Relaxed crystal structures

(NH4)2NaAlF6 (Fm-3m), relaxed in r2SCAN:
{"group": "Fm-3m", "cell": {"a": 8.365}, "sites": [["Na", "4a", 0, 0, 0], ["Al", "4b", 0.5, 0.5, 0.5], ["N", "8c", 0.25, 0.25, 0.25], ["H", "32f", 0.3204, 0.3204, 0.3204], ["F", "24e", 0.2832, 0, 0]]}

NaWNF4 (Cc), relaxed in r2SCAN:
{"group": "Cc", "cell": {"a": 9.153, "b": 6.464, "c": 7.954, "beta": 116.18}, "sites": [["W", "4a", 0, -0.0062, 0.03], ["Na", "4a", 0, 0.5369, 0.2518], ["N", "4a", -0.0001, 0.9553, 0.242], ["F", "4a", 0.0101, 0.7087, 0.9689], ["F", "4a", 0.9901, 0.2905, 0.0239], ["F", "4a", 0.7709, 0.9855, 0.8756], ["F", "4a", 0.2291, 0.0139, 0.1114]]}

NaMoNF4 (Cc), relaxed in r2SCAN:
{"group": "Cc", "cell": {"a": 9.167, "b": 6.468, "c": 8.115, "beta": 116.68}, "sites": [["Mo", "4a", 0, -0.0065, 0.032], ["Na", "4a", 0.0001, 0.5272, 0.2506], ["N", "4a", -0.0001, 0.9556, 0.2336], ["F", "4a", 0.013, 0.7098, 0.9697], ["F", "4a", 0.9874, 0.2901, 0.0191], ["F", "4a", 0.771, 0.9821, 0.8731], ["F", "4a", 0.229, 0.0184, 0.1095]]}

NaLiW2N2F8 (P1), relaxed in r2SCAN:
{"group": "P1", "cell": {"a": 5.362, "b": 5.54, "c": 7.87, "alpha": 112.42, "beta": 110.13, "gamma": 72.56}, "sites": [["W", "1a", 0.006, 0.994, 0.03], ["W", "1a", 1.0092, 0.0482, 0.5448], ["Na", "1a", 0.4667, 0.5584, 0.265], ["Li", "1a", 0.4778, 0.5479, 0.7337], ["N", "1a", 0.0553, 0.94, 0.2397], ["N", "1a", 0.9727, 0.0899, 0.7608], ["F", "1a", 0.2898, 0.7133, 0.9386], ["F", "1a", 0.7486, 0.3472, 0.4887], ["F", "1a", 0.7115, 0.287, 0.0494], ["F", "1a", 0.2885, 0.728, 0.5386], ["F", "1a", 0.7575, 0.7621, 0.8624], ["F", "1a", 0.7443, 0.8337, 0.3958], ["F", "1a", 0.2486, 0.2336, 0.1293], ["F", "1a", 0.2884, 0.2466, 0.6171]]}

NaW2N2F7 (Cm), relaxed in r2SCAN:
{"group": "Cm", "cell": {"a": 8.979, "b": 10.859, "c": 4.012, "beta": 116.47}, "sites": [["Na", "2a", 0, 0, 0], ["W", "4b", 0.0372, 0.3161, 0.4776], ["N", "4b", 0.0379, 0.3202, 0.0558], ["F", "2a", 0.5284, 0, 0.5459], ["F", "4b", 0.0381, 0.1421, 0.5391], ["F", "4b", 0.2663, 0.3533, 0.776], ["F", "4b", 0.308, 0.1595, 0.3188]]}

NaLiW2N2F8 (C2), relaxed in r2SCAN:
{"group": "C2", "cell": {"a": 10.26, "b": 7.634, "c": 5, "beta": 101.82}, "sites": [["Li", "2a", 0, 0, 0], ["Na", "2a", 0, 0.5441, 0], ["W", "4c", 0.2455, 0.2809, 0.4781], ["N", "4c", 0.2301, 0.4883, 0.35], ["F", "4c", 0.1366, 0.3059, 0.7377], ["F", "4c", 0.1349, 0.6836, 0.7269], ["F", "4c", 0.1026, 0.8187, 0.2278], ["F", "4c", 0.1018, 0.1706, 0.2327]]}

NaLiW2N2F8 (P-4), relaxed in r2SCAN:
{"group": "P-4", "cell": {"a": 7.192, "c": 4.032}, "sites": [["Li", "1a", 0, 0, 0], ["Na", "1d", 0.5, 0.5, 0.5], ["W", "2g", 0, 0.5, 0.2533], ["N", "2g", 0, 0.5, 0.6748], ["F", "4h", 0.0423, 0.238, 0.1885], ["F", "4h", 0.2587, 0.5434, 0.1791]]}

NaLiW2N2F8 (P1), relaxed in PBE:
{"group": "P1", "cell": {"a": 5.536, "b": 5.604, "c": 7.976, "alpha": 111.56, "beta": 110.25, "gamma": 73.9}, "sites": [["W", "1a", 0.006, 0.994, 0.03], ["W", "1a", 0.0163, 0.0402, 0.5431], ["Na", "1a", 0.4742, 0.5533, 0.2642], ["Li", "1a", 0.4589, 0.5696, 0.7455], ["N", "1a", 0.0629, 0.9496, 0.2436], ["N", "1a", 0.9787, 0.0662, 0.7538], ["F", "1a", 0.2883, 0.7217, 0.9501], ["F", "1a", 0.7529, 0.3242, 0.4833], ["F", "1a", 0.7136, 0.2713, 0.0407], ["F", "1a", 0.3019, 0.7381, 0.5437], ["F", "1a", 0.7665, 0.7522, 0.8731], ["F", "1a", 0.7727, 0.8078, 0.3897], ["F", "1a", 0.2321, 0.2449, 0.1199], ["F", "1a", 0.2774, 0.259, 0.6246]]}

NaLiW2N2F8 (P-4m2), relaxed in PBE:
{"group": "P-4m2", "cell": {"a": 7.429, "c": 4.07}, "sites": [["Na", "1a", 0, 0, 0], ["Li", "1c", 0.5, 0.5, 0.5], ["W", "2g", 0, 0.5, 0.2492], ["N", "2g", 0, 0.5, 0.828], ["F", "4j", 0.2436, 0, 0.6806], ["F", "4k", 0.2593, 0.5, 0.3134]]}
